Relaxed structures: In0.8125Ga0.1875P/In0.6875Al0.3125P on In0.625Al0.375As(001)

Each layer is strained to the substrate's lattice, and an alloy is one quasirandom cell.

Bulk In0.6875Al0.3125P, strained in its (001) plane (5 Al, 11 In and 16 P atoms), relaxed in r2SCAN+rVV10:
32
Lattice="8.3835 0 0 0 8.3835 0 0 0 11.0884" pbc="T T T"
In 4.209 4.21 0.601
In 8.366 4.21 0.599
Al 4.21 8.367 0.616
In 8.366 8.363 0.608
P 2.209 0.001 1.959
P 2.097 4.188 2.016
P 6.287 4.197 2.049
P 6.174 8.373 1.991
In 2.134 2.093 3.466
In 6.25 2.092 3.475
In 2.137 6.289 3.456
In 6.251 6.289 3.466
P 8.378 6.296 4.85
P 0.002 2.087 4.883
P 4.189 2.2 5.002
P 4.203 6.183 4.97
Al 4.206 4.21 6.332
In 8.364 4.21 6.325
In 4.21 8.367 6.321
In 8.362 8.367 6.316
P 6.173 4.194 7.746
P 2.205 4.297 7.662
P 2.094 8.281 7.717
P 6.287 0 7.803
In 2.132 2.099 9.01
Al 6.253 2.093 9.014
Al 2.129 6.29 9.007
Al 6.255 6.291 9.01
P 0 6.277 10.186
P 8.281 2.104 10.27
P 4.194 6.392 10.302
P 4.297 1.992 10.387

A superlattice of the two layers (6 Al, 5 Ga, 37 In and 48 P atoms), relaxed in r2SCAN:
96
Lattice="8.3835 0 0 0 8.3835 0 0 0 33.6018" pbc="T T T"
Ga 4.21 4.215 0.746
In 8.365 4.21 0.706
In 4.208 8.366 0.769
In 8.36 8.362 0.797
P 2.19 4.192 2.031
P 6.195 4.29 2.118
P 2.109 0.001 2.184
P 6.263 8.274 2.268
In 2.137 2.143 3.544
In 6.251 2.133 3.54
In 2.128 6.242 3.544
Ga 6.245 6.238 3.547
P 8.278 6.268 4.839
P 0.001 2.102 4.922
P 4.196 2.2 5.037
P 4.287 6.182 4.954
Ga 4.216 4.208 6.33
In 8.368 4.206 6.328
In 4.21 8.365 6.339
In 8.363 8.359 6.333
P 2.203 4.204 7.647
P 6.186 4.191 7.679
P 6.277 0.001 7.807
P 2.105 8.376 7.774
In 2.14 2.144 9.181
In 6.251 2.142 9.19
In 2.138 6.244 9.173
In 6.248 6.242 9.181
P 8.377 2.128 10.592
P 0.002 6.254 10.558
P 4.206 2.212 10.715
P 4.192 6.179 10.682
In 4.209 8.369 12.017
In 8.36 8.364 11.982
Ga 4.209 4.217 12.054
In 8.366 4.211 12.065
P 2.085 0.001 13.391
P 2.211 4.196 13.374
P 6.172 4.293 13.458
P 6.292 8.282 13.476
In 2.139 2.093 14.821
In 6.247 2.089 14.821
In 2.131 6.295 14.824
Ga 6.243 6.297 14.819
P 8.276 6.277 16.113
P 0.002 2.102 16.198
P 4.292 6.402 16.235
P 4.192 1.983 16.322
In 4.21 4.212 17.601
In 8.363 4.211 17.604
Al 4.211 8.369 17.629
In 8.363 8.362 17.606
P 6.173 0.008 18.991
P 2.097 4.207 19.015
P 6.285 4.181 19.049
P 2.208 8.362 18.957
In 2.134 2.094 20.443
In 6.251 6.288 20.447
In 6.248 2.093 20.485
In 2.137 6.286 20.468
P 8.371 6.298 21.842
P 0.009 2.086 21.873
P 4.18 2.199 21.992
P 4.21 6.183 21.962
Al 4.206 4.21 23.317
In 8.363 4.209 23.309
In 4.21 8.367 23.308
In 8.362 8.367 23.305
P 2.206 4.298 24.641
P 6.172 4.192 24.725
P 2.094 8.279 24.7
P 6.286 0 24.786
In 2.133 2.101 25.984
Al 6.253 2.094 25.989
Al 2.13 6.288 25.981
Al 6.255 6.29 25.984
P 8.28 2.106 27.238
P 0.001 6.275 27.154
P 4.193 6.388 27.271
P 4.298 1.996 27.356
In 4.209 4.21 28.66
In 8.366 4.211 28.655
Al 4.21 8.368 28.661
In 8.367 8.363 28.655
P 2.212 0.009 29.998
P 6.172 8.366 30.028
P 2.094 4.18 30.072
P 6.29 4.205 30.104
In 2.136 2.085 31.525
In 6.252 2.084 31.501
In 2.136 6.296 31.482
In 6.251 6.298 31.52
P 8.368 2.06 32.921
P 0.01 6.321 32.886
P 4.214 2.192 33.036
P 4.184 6.194 33.001
